Relaxed point defects in IAgCaSrO6 (P21)

Each is one defect in a periodic cell, named by the atoms that it adds and removes. Nearby atoms may have rearranged, and its site needn't be the most stable one. Unless it was free, the lattice is the bulk crystal's, which may come from another functional.

I in place of one O atom (Ag8Ca8I9O47Sr8, charge -1), loosely relaxed in r2SCAN:
80
Lattice="-11.3413 0 -0.1718 -5.5743 6.0198 7.9792 5.5743 6.0198 -7.9792" pbc="T T T"
Ag -4.29 6.066 -6.206
Ag 1.491 6.016 -6.117
O -0.447 7.332 -5.801
O -6.348 7.365 -5.83
O -7.775 3.323 -4.499
O -1.887 3.318 -4.391
Sr -7.071 5.629 -4.168
Sr -1.397 5.757 -4.161
Sr 1.253 8.641 -4.146
Sr -4.938 8.518 -4.025
O -3.896 6.229 -3.733
O 1.929 6.3 -3.713
I -2.085 8.87 -3.344
O -5.362 4.386 -2.596
O 0.378 4.469 -2.583
O -6.036 6.955 -2.345
O -0.201 7.001 -2.285
Ag -7.247 2.942 -2.227
Ag -1.503 3.054 -2.043
I -4.477 5.92 -1.959
Ag -7.259 9.096 -1.995
I 1.309 5.981 -1.945
O -8.505 4.943 -1.763
O -9.157 1.601 -1.551
O -2.923 4.905 -1.584
O -3.517 1.659 -1.463
O -9.092 7.534 -1.489
O -3.613 7.408 -1.251
Ag -0.948 9.742 -1.18
O -10.671 11.578 -0.473
O -10.685 5.591 -0.396
O -5.164 5.515 -0.272
O -5.006 11.674 -0.254
Ca -7.314 6.375 -0.21
Ca -1.57 6.405 -0.238
Ca -7.193 0.415 -0.144
O -6.427 2.7 -0.066
Ca -9.789 3.408 -0.057
Ca -1.498 0.487 -0.045
Ca -4.203 3.394 0.008
Ca -9.614 9.402 -0.001
Ca -4.074 9.406 -0.037
O -0.737 2.693 0.105
O -6.328 8.623 0.067
O -0.363 8.407 0.41
O -8.627 1.83 1.218
O -8.069 4.688 1.174
O -2.091 10.457 1.225
O -7.851 10.564 1.25
O -2.21 4.629 1.364
O -2.946 2.061 1.486
O -2.7 7.907 1.466
O -8.46 7.994 1.492
I -7.019 2.987 1.674
I -1.366 3.022 1.843
Ag -9.909 6.062 1.823
Ag -4.145 6.055 1.829
I -12.561 8.945 1.827
I -6.905 9.018 1.808
O -11.109 3.934 2.06
O -5.367 4.05 2.105
O -5.344 10.017 2.106
O -11.072 10.048 2.216
O -5.988 7.49 2.398
O -11.672 7.507 2.632
O -13.192 3.224 3.506
Sr -6.901 5.746 3.759
Sr -12.584 5.635 3.856
Sr -9.844 8.716 3.989
Sr -4.341 8.725 3.99
O -9.276 6.297 4.249
O -3.539 6.415 4.255
O -4.976 4.515 5.257
O -10.758 4.427 5.432
O -11.493 6.977 5.62
O -5.788 6.999 5.618
I -9.918 6.038 6.009
I -4.197 6.046 5.978
O -13.976 5.074 6.265
O -8.368 5.159 6.547

I in place of one O atom (Ag8Ca8I9O47Sr8, charge +2, atomic moments summing to 0.9 μB), loosely relaxed in r2SCAN:
80
Lattice="-11.3413 0 -0.1718 -5.5743 6.0198 7.9792 5.5743 6.0198 -7.9792" pbc="T T T"
Ag -4.273 6.092 -6.222
Ag 1.487 5.99 -6.001
O -6.319 7.413 -5.824
O -0.443 7.383 -5.759
O -7.81 3.369 -4.572
Sr -7.029 5.647 -4.147
Sr -1.413 5.652 -4.097
Sr -4.902 8.551 -4.004
Sr 1.312 8.68 -3.976
O -3.901 6.229 -3.794
O 1.95 6.284 -3.732
I -1.996 8.875 -3.504
O -5.349 4.4 -2.582
O 0.465 4.397 -2.55
Ag -7.233 2.91 -2.272
O -0.193 6.928 -2.288
O -5.997 6.977 -2.323
Ag -7.284 9.051 -2.092
Ag -1.488 3.042 -2.023
I -4.435 5.943 -1.994
I 1.344 5.944 -1.947
O -8.443 4.943 -1.729
O -2.873 4.928 -1.657
O -3.604 1.764 -1.649
O -9.094 7.519 -1.536
O -9.003 1.491 -1.413
O -3.532 7.462 -1.373
Ag -1.423 9.866 -1.063
O -10.624 5.57 -0.375
O -10.677 11.636 -0.372
O -5.06 5.565 -0.262
Ca -7.112 0.277 -0.174
Ca -7.252 6.368 -0.196
Ca -1.549 6.355 -0.247
O -4.708 11.742 -0.196
O -6.37 2.648 -0.062
Ca -9.795 3.362 -0.098
Ca -4.127 3.409 -0.088
Ca -9.693 9.398 -0.061
Ca -1.447 0.579 0.036
O -6.501 8.666 0.03
Ca -4.277 9.304 -0.032
O -0.731 2.773 0.124
O -0.522 8.475 0.232
O -2.198 10.448 1.065
O -7.932 4.515 1.345
O -7.934 10.569 1.346
O -8.5 1.938 1.434
O -2.222 4.666 1.392
O -2.929 2.095 1.473
O -2.791 7.91 1.462
O -8.569 7.985 1.511
I -6.918 2.946 1.653
Ag -9.904 6.051 1.754
I -12.643 8.948 1.755
I -6.994 8.987 1.812
I -1.362 3.065 1.865
Ag -4.15 5.983 1.915
O -11.105 3.977 2.089
O -5.423 9.991 2.076
O -11.169 10.061 2.093
O -5.442 3.99 2.155
O -6.046 7.423 2.274
O -11.717 7.51 2.476
O -13.193 3.258 3.519
O -7.456 9.211 3.628
Sr -12.563 5.666 3.807
Sr -6.976 5.903 3.914
Sr -4.352 8.663 3.926
Sr -9.892 8.764 3.886
O -9.483 6.284 4.141
O -3.533 6.331 4.319
O -5.113 4.521 5.433
O -10.528 4.332 5.644
O -11.578 6.812 5.725
O -5.667 7.116 5.679
I -15.527 6.022 5.892
I -9.882 6.07 5.974
O -8.08 5.497 6.229
O -14.032 4.945 6.342

I in place of one Ag atom (Ag7Ca8I9O48Sr8, charge +4), loosely relaxed in r2SCAN:
80
Lattice="-11.3413 0 -0.1718 -5.5743 6.0198 7.9792 5.5743 6.0198 -7.9792" pbc="T T T"
Ag -4.256 5.992 -6.081
Ag 1.408 6.066 -6.092
O -6.148 7.429 -5.755
O -0.456 7.489 -5.553
O -7.644 3.232 -4.404
O -2.01 3.277 -4.354
Sr -1.352 5.68 -4.143
Sr -7.011 5.751 -4.13
Sr -4.449 8.706 -4.121
Sr 1.44 8.756 -4.118
O -3.674 6.362 -3.765
O 1.847 6.31 -3.731
O -5.186 4.485 -2.67
O 0.355 4.595 -2.453
O -0.47 7.353 -2.441
O 0.046 10.048 -2.403
O -5.806 7.05 -2.341
Ag -1.518 3.014 -2.051
I -9.899 6.026 -2.088
Ag -7.009 3.093 -2.02
I -4.277 5.997 -2.019
I -1.374 8.928 -2.022
Ag -7.127 9.086 -2.04
O -8.398 5.037 -1.713
O -9.106 7.676 -1.662
O -9.072 1.651 -1.564
O -2.736 4.985 -1.615
O -3.389 1.524 -1.437
O -3.325 7.551 -1.364
O -10.587 5.826 -0.365
O -4.912 5.61 -0.287
O -10.637 11.67 -0.321
O -4.934 11.67 -0.257
O -0.826 8.704 -0.2
Ca -7.131 0.38 -0.135
Ca -7.096 6.367 -0.108
Ca -1.576 0.432 -0.049
Ca -9.785 3.427 0.019
Ca -4.104 3.363 0.007
Ca -9.765 9.398 -0.046
Ca -4.247 9.413 -0.002
O -6.349 2.648 0.125
O -0.731 2.709 0.135
Ca -1.559 6.261 0.057
O -6.439 8.646 0.093
O -7.927 4.551 1.343
O -7.954 10.577 1.269
O -2.311 10.596 1.402
O -8.515 1.97 1.493
O -2.276 4.559 1.474
O -8.583 7.998 1.479
O -2.97 8.038 1.536
O -2.859 1.997 1.577
I -12.625 2.996 1.739
I -7.029 9.014 1.843
I -6.969 2.99 1.86
Ag -9.836 6.032 1.881
Ag -4.209 6.082 1.876
O -11.158 9.958 1.948
O -11.07 4.031 2.02
O -11.863 7.414 2.03
I -1.439 9.036 1.967
O -5.466 4.062 2.233
O -5.478 10.038 2.166
O -6.097 7.469 2.395
O -13.073 3.241 3.564
O -7.566 3.249 3.703
Sr -12.649 5.69 3.825
Sr -6.942 5.721 3.871
Sr -9.969 8.678 3.856
Sr -4.359 8.737 3.972
O -9.32 6.279 4.201
O -3.875 6.134 4.3
O -10.79 4.431 5.433
O -11.46 6.996 5.612
O -5.849 7.005 5.784
I -9.899 5.999 5.973
I -15.567 6.148 5.984
O -14.12 4.976 6.246
O -8.321 4.971 6.39

I in place of one Ag atom (Ag7Ca8I9O48Sr8, charge +3, atomic moments summing to 0.9 μB), loosely relaxed in r2SCAN:
80
Lattice="-11.3413 0 -0.1718 -5.5743 6.0198 7.9792 5.5743 6.0198 -7.9792" pbc="T T T"
Ag -4.246 5.997 -6.059
Ag 1.405 6.065 -6.103
O -6.151 7.434 -5.735
O -0.474 7.489 -5.53
O -7.649 3.244 -4.408
O -2.03 3.267 -4.376
Sr -1.35 5.649 -4.16
Sr -7.018 5.744 -4.139
Sr -4.469 8.694 -4.118
Sr 1.434 8.723 -4.119
O 1.834 6.273 -3.749
O -3.664 6.362 -3.735
O -5.195 4.477 -2.682
O 0.349 4.552 -2.43
O -0.578 7.28 -2.436
O 0.016 9.967 -2.433
O -5.828 7.034 -2.34
Ag -1.531 3.028 -2.051
I -9.898 5.996 -2.085
Ag -7.004 3.076 -2.013
I -4.3 5.985 -1.999
I -1.402 8.882 -2.018
Ag -7.135 9.092 -2.043
O -8.382 5.024 -1.726
O -9.113 7.665 -1.676
O -9.051 1.675 -1.575
O -2.765 4.97 -1.574
O -3.399 1.556 -1.421
O -3.383 7.524 -1.316
O -4.965 5.571 -0.282
O -10.558 5.788 -0.339
O -10.584 11.738 -0.269
O -4.939 11.686 -0.259
Ca -7.152 0.378 -0.154
O -0.818 8.672 -0.216
Ca -1.502 0.45 -0.071
Ca -7.128 6.375 -0.094
Ca -9.763 9.467 -0.082
Ca -9.796 3.391 0.008
Ca -4.106 3.354 0.031
Ca -4.259 9.433 0.005
O -6.339 2.632 0.137
Ca -1.541 6.246 0.072
O -6.438 8.647 0.076
O -0.738 2.727 0.159
O -7.93 4.54 1.307
O -7.948 10.585 1.266
O -8.606 8.014 1.436
O -2.3 10.612 1.397
O -8.518 1.964 1.483
O -2.275 4.562 1.496
O -2.977 8.055 1.52
O -2.86 1.996 1.592
I -12.63 3 1.76
I -7.042 9.011 1.825
I -6.98 2.99 1.864
Ag -9.821 6.02 1.902
Ag -4.212 6.089 1.86
O -11.158 9.952 1.95
O -11.07 4.03 2.048
O -11.876 7.409 2.036
I -1.447 9.038 1.969
O -5.475 4.052 2.246
O -5.484 10.025 2.161
O -6.139 7.449 2.361
O -13.087 3.235 3.586
O -7.61 3.267 3.675
Sr -12.651 5.692 3.848
Sr -9.977 8.671 3.846
Sr -6.902 5.729 3.908
Sr -4.372 8.714 3.979
O -9.277 6.302 4.209
O -3.752 6.263 4.194
O -10.733 4.432 5.439
O -11.43 7.009 5.593
O -5.841 7.124 5.743
I -15.536 6.154 5.943
I -9.873 6.016 5.98
O -13.975 5.036 6.264
O -8.295 5.022 6.405

I in place of one Sr atom (Ag8Ca8I9O48Sr7, charge +3), loosely relaxed in r2SCAN:
80
Lattice="-11.3413 0 -0.1718 -5.5743 6.0198 7.9792 5.5743 6.0198 -7.9792" pbc="T T T"
Ag -4.352 6.04 -6.101
Ag 1.328 5.995 -6.006
O -6.241 7.437 -5.69
O -0.622 7.498 -5.582
O -7.568 3.221 -4.372
O -1.978 3.291 -4.35
Sr -4.406 8.687 -4.161
Sr -7.063 5.687 -4.114
Sr 1.289 8.697 -4.09
Sr -1.387 5.748 -3.987
O -3.767 6.322 -3.794
O 1.889 6.313 -3.743
O -5.226 4.463 -2.589
O 0.387 4.494 -2.53
O -5.895 7.04 -2.348
O -0.196 7.09 -2.269
O 0.651 10.307 -2.278
Ag -7.128 2.984 -2.063
Ag -7.071 9.073 -2.084
Ag -1.518 9.093 -2.117
Ag -1.52 3.083 -1.953
I -4.335 6.024 -2.013
I 1.333 6.029 -1.956
O -9.314 1.668 -1.76
O -8.478 4.971 -1.794
O -2.77 5.021 -1.652
O -9.037 7.559 -1.545
O -3.408 7.578 -1.437
O -2.838 10.918 -1.426
O -3.343 1.451 -1.296
O -10.618 5.675 -0.383
O -10.547 11.797 -0.374
O -4.952 5.657 -0.273
Ca -7.213 6.322 -0.274
Ca -9.979 9.298 -0.168
O -5.123 11.604 -0.227
Ca -9.867 3.432 -0.097
Ca -1.516 6.389 -0.127
Ca -7.258 0.466 0.034
Ca -4.143 3.417 0.018
Ca -1.524 0.341 0.09
O -6.391 2.639 0.065
Ca -4.11 9.279 0.089
O -0.739 2.598 0.156
O -6.417 8.535 0.193
O -0.871 8.689 0.16
O -7.944 4.587 1.16
O -2.252 4.56 1.326
O -7.936 10.661 1.287
O -8.594 2.041 1.422
O -8.65 8.091 1.492
O -2.308 10.568 1.493
O -2.918 1.999 1.566
O -2.927 7.993 1.679
I -7.038 3.07 1.807
Ag -9.83 6.061 1.782
I -12.684 8.996 1.783
I -7.123 9.107 1.823
I -1.346 3.002 1.906
Ag -4.106 6.016 1.859
O -11.121 4.008 2.044
O -11.118 10.015 2.029
O -5.454 4.026 2.119
O -5.454 9.869 2.175
O -11.732 7.437 2.264
O -6.299 7.082 2.624
O -13.221 3.318 3.527
O -7.646 3.451 3.561
Sr -12.603 5.712 3.767
I -6.832 5.899 3.945
Sr -9.972 8.731 3.858
Sr -4.208 8.754 4.03
O -8.59 6.365 4.053
O -3.779 6.197 4.223
O -10.71 4.561 5.259
O -6.196 6.881 5.421
O -11.177 7.093 5.418
I -15.453 5.929 5.872
O -13.805 5.199 6.246
I -9.886 5.969 6.156

I in place of one Sr atom (Ag8Ca8I9O48Sr7, charge +1), loosely relaxed in r2SCAN:
80
Lattice="-11.3413 0 -0.1718 -5.5743 6.0198 7.9792 5.5743 6.0198 -7.9792" pbc="T T T"
Ag -4.301 6.097 -6.154
Ag 1.459 5.963 -5.815
O -0.583 7.374 -5.735
O -6.279 7.452 -5.693
O -7.667 3.331 -4.452
O -1.996 3.393 -4.268
Sr -6.97 5.707 -4.107
Sr -4.348 8.801 -4.113
Sr 1.199 8.761 -4.06
Sr -1.444 5.828 -4.003
O -3.866 6.386 -3.795
O 2.046 6.453 -3.638
O 0.429 4.573 -2.658
O -5.219 4.475 -2.541
O -5.947 7.04 -2.266
O -0.15 7.141 -2.306
O -4.985 10.238 -2.159
O 0.618 10.325 -2.249
Ag -7.182 2.957 -2.134
Ag -7.181 9.069 -2.052
I -4.353 6.064 -1.995
Ag -1.531 9.177 -2.001
Ag -1.466 3.21 -1.892
I 1.341 6.053 -1.927
O -9.276 1.654 -1.689
O -3.654 1.703 -1.74
O -8.508 4.954 -1.715
O -2.752 5.112 -1.698
O -9.053 7.528 -1.363
O -3.431 7.629 -1.444
O -10.728 5.603 -0.42
O -10.674 11.806 -0.345
O -4.906 5.682 -0.238
Ca -7.202 6.295 -0.204
Ca -9.809 3.397 -0.07
Ca -4.222 3.384 -0.054
Ca -1.582 6.433 -0.106
Ca -9.857 9.41 -0.07
O -4.53 11.754 -0.145
Ca -1.597 0.394 0.045
O -6.464 2.653 0.013
Ca -7.003 0.356 0.057
Ca -4.22 9.324 0.059
O -0.7 2.612 0.15
O -0.737 8.655 0.174
O -6.429 8.497 0.27
O -7.949 4.558 1.249
O -2.244 4.577 1.293
O -2.297 10.546 1.306
O -7.899 10.585 1.317
O -8.603 2.01 1.432
O -2.911 2.01 1.448
O -2.887 7.975 1.59
O -8.625 8.051 1.648
Ag -9.866 6.068 1.693
I -7.021 3.005 1.797
I -1.368 3.009 1.885
I -7.063 9.045 1.942
I -1.345 9.026 1.914
O -5.403 3.915 2.027
Ag -4.203 5.954 1.997
O -11.147 4.004 2.075
O -11.146 10.072 2.067
O -5.43 9.924 2.204
O -11.754 7.505 2.334
O -6.144 7.333 2.683
O -13.3 3.326 3.481
O -7.503 3.208 3.592
Sr -12.553 5.688 3.752
Sr -9.976 8.704 3.888
Sr -4.225 8.689 4.045
O -9.889 6.096 4.11
I -7.113 6.287 4.186
O -3.629 6.164 4.311
O -5.922 7.016 5.516
I -15.479 5.935 5.932
O -11.687 6.718 5.872
O -8.077 5.373 5.973
I -9.973 6.006 5.984
O -13.936 5.075 6.473

I in place of one Ca atom (Ag8Ca7I9O48Sr8, charge +3), loosely relaxed in r2SCAN:
80
Lattice="-11.3413 0 -0.1718 -5.5743 6.0198 7.9792 5.5743 6.0198 -7.9792" pbc="T T T"
Ag 1.434 6.162 -6.213
Ag -4.232 6.002 -6.133
O -6.196 7.413 -5.703
O -0.418 7.503 -5.591
O -7.657 3.288 -4.413
O -2.018 3.311 -4.404
Sr -7.127 5.673 -4.288
Sr -1.365 5.698 -4.223
Sr -4.301 8.726 -4.071
Sr 1.353 8.867 -4.125
O -3.787 6.215 -3.733
O 1.802 6.398 -3.704
O 0.371 4.466 -2.555
O -4.924 4.299 -2.356
O -6.045 6.849 -2.355
Ag -1.505 2.905 -2.147
Ag -7.114 3.072 -2.146
O -0.447 6.899 -2.074
Ag -7.151 9.077 -2.094
I 1.271 5.985 -1.989
I -4.425 6.06 -1.985
Ag -1.488 9.083 -1.994
O -9.043 1.525 -1.601
O -8.646 4.963 -1.562
O -3.514 7.621 -1.526
O -3.358 1.492 -1.391
O -2.41 5.057 -1.4
O -9.274 7.498 -1.443
O -10.566 11.678 -0.359
O -11.024 5.527 -0.288
O -4.983 11.643 -0.297
Ca -7.206 0.341 -0.238
Ca -1.48 0.31 -0.176
O -4.889 5.681 -0.228
I -1.472 6.148 -0.18
Ca -9.712 3.231 -0.089
Ca -4.256 3.298 -0.12
Ca -7.231 6.382 -0.08
Ca -9.828 9.432 -0.054
O -6.452 2.616 0.044
Ca -4.155 9.44 0.05
O -0.694 2.649 0.112
O -6.395 8.624 0.054
O -0.728 8.687 0.177
O -7.976 4.506 1.244
O -1.969 4.935 1.226
O -7.928 10.569 1.232
O -8.576 7.99 1.431
O -2.231 10.641 1.417
O -8.512 1.904 1.505
O -2.875 2.241 1.52
O -2.938 8.092 1.611
I -12.532 2.967 1.704
I -6.987 2.985 1.817
I -12.681 9.024 1.753
I -7.013 9.006 1.799
Ag -9.803 5.985 1.892
Ag -4.159 6.077 1.908
O -10.962 3.923 2.003
O -5.458 4.056 2.074
O -5.466 10.031 2.144
O -11.13 10.05 2.11
O -11.76 7.477 2.302
O -6.126 7.447 2.373
O -13.136 3.42 3.417
O -7.514 3.272 3.604
Sr -9.95 8.658 3.821
Sr -6.903 5.676 3.906
Sr -12.611 5.796 3.864
Sr -4.301 8.657 3.918
O -3.696 6.241 4.229
O -9.267 6.298 4.202
O -10.818 4.47 5.336
O -5.125 4.41 5.502
O -11.392 7.064 5.613
O -5.782 6.98 5.713
I -9.884 5.989 5.96
I -4.219 5.977 6.03
O -13.994 4.974 6.202
O -8.369 4.939 6.368

I in place of one Ca atom (Ag8Ca7I9O48Sr8, charge +2, atomic moments summing to 0.9 μB), loosely relaxed in r2SCAN:
80
Lattice="-11.3413 0 -0.1718 -5.5743 6.0198 7.9792 5.5743 6.0198 -7.9792" pbc="T T T"
Ag -4.265 6.025 -6.165
Ag 1.423 6.164 -6.184
O -6.299 7.371 -5.717
O -0.448 7.501 -5.525
O -7.645 3.232 -4.441
O -2.073 3.339 -4.394
Sr -7.017 5.602 -4.238
Sr -1.424 5.714 -4.149
Sr 1.36 8.843 -4.112
Sr -4.345 8.711 -4.042
O -3.901 6.24 -3.907
O 1.915 6.395 -3.737
O 0.478 4.455 -2.572
O -5.189 4.302 -2.431
O -6.072 6.912 -2.35
Ag -1.472 2.856 -2.19
Ag -7.162 3.049 -2.104
O -0.321 6.921 -2.122
Ag -7.148 9.074 -2.063
I 1.358 5.995 -2.027
I -4.451 6.077 -2.026
Ag -1.531 9.017 -2.013
O -9.051 1.526 -1.607
O -8.553 4.966 -1.591
O -3.594 7.777 -1.617
O -9.176 7.516 -1.472
O -3.367 1.516 -1.381
O -2.146 4.924 -1.355
O -10.56 11.678 -0.353
O -4.974 11.654 -0.285
Ca -7.202 0.336 -0.22
Ca -4.289 3.36 -0.165
O -10.892 5.521 -0.249
O -4.947 5.688 -0.203
I -1.367 6.064 -0.151
Ca -1.484 0.306 -0.145
Ca -9.733 3.255 -0.089
Ca -7.202 6.385 -0.083
Ca -9.828 9.417 -0.062
Ca -4.15 9.433 0.022
O -6.424 2.583 0.085
O -0.701 2.638 0.128
O -6.38 8.63 0.096
O -0.729 8.732 0.147
O -7.972 4.498 1.225
O -7.939 10.569 1.223
O -1.923 4.944 1.318
O -8.575 7.995 1.434
O -2.249 10.634 1.409
O -8.516 1.905 1.48
O -2.934 2.308 1.506
O -2.943 8.08 1.569
I -12.564 2.958 1.714
I -6.999 2.977 1.835
I -7.026 9.021 1.823
Ag -9.767 5.97 1.929
Ag -4.183 6.085 1.89
I -1.347 9.017 1.892
O -10.964 3.877 2.02
O -5.488 4.06 2.126
O -11.136 10.039 2.092
O -11.761 7.448 2.23
O -5.493 10.051 2.182
O -6.149 7.47 2.431
O -13.151 3.42 3.432
O -7.571 3.281 3.606
Sr -10.004 8.685 3.84
Sr -6.912 5.658 3.926
Sr -12.604 5.792 3.86
Sr -4.278 8.66 3.897
O -3.7 6.225 4.223
O -9.269 6.333 4.212
O -10.826 4.506 5.339
O -5.125 4.394 5.526
O -11.403 7.073 5.624
O -5.786 6.961 5.716
I -9.886 6.012 5.969
I -4.217 5.968 6.029
O -13.984 4.982 6.206
O -8.363 4.972 6.356
